Relaxed crystal structures

YbPtF6 (R-3), relaxed in r2SCAN:
{"group": "R-3", "cell": {"a": 5.285, "c": 15.009}, "sites": [["Yb", "3a", 0, 0, 0], ["Pt", "3b", 0, 0, 0.5], ["F", "18f", 0.0153, 0.3691, 0.2481]]}

PtScF6 (P-1), relaxed in r2SCAN:
{"group": "P-1", "cell": {"a": 5.114, "b": 5.117, "c": 5.557, "alpha": 89.52, "beta": 63.68, "gamma": 61.51}, "sites": [["Pt", "1a", 0, 0, 0], ["Sc", "1g", 0, 0.5, 0.5], ["F", "2i", 0.1329, 0.1166, 0.2461], ["F", "2i", 0.1497, 0.2366, 0.7483], ["F", "2i", 0.4688, 0.4117, 0.2665]]}
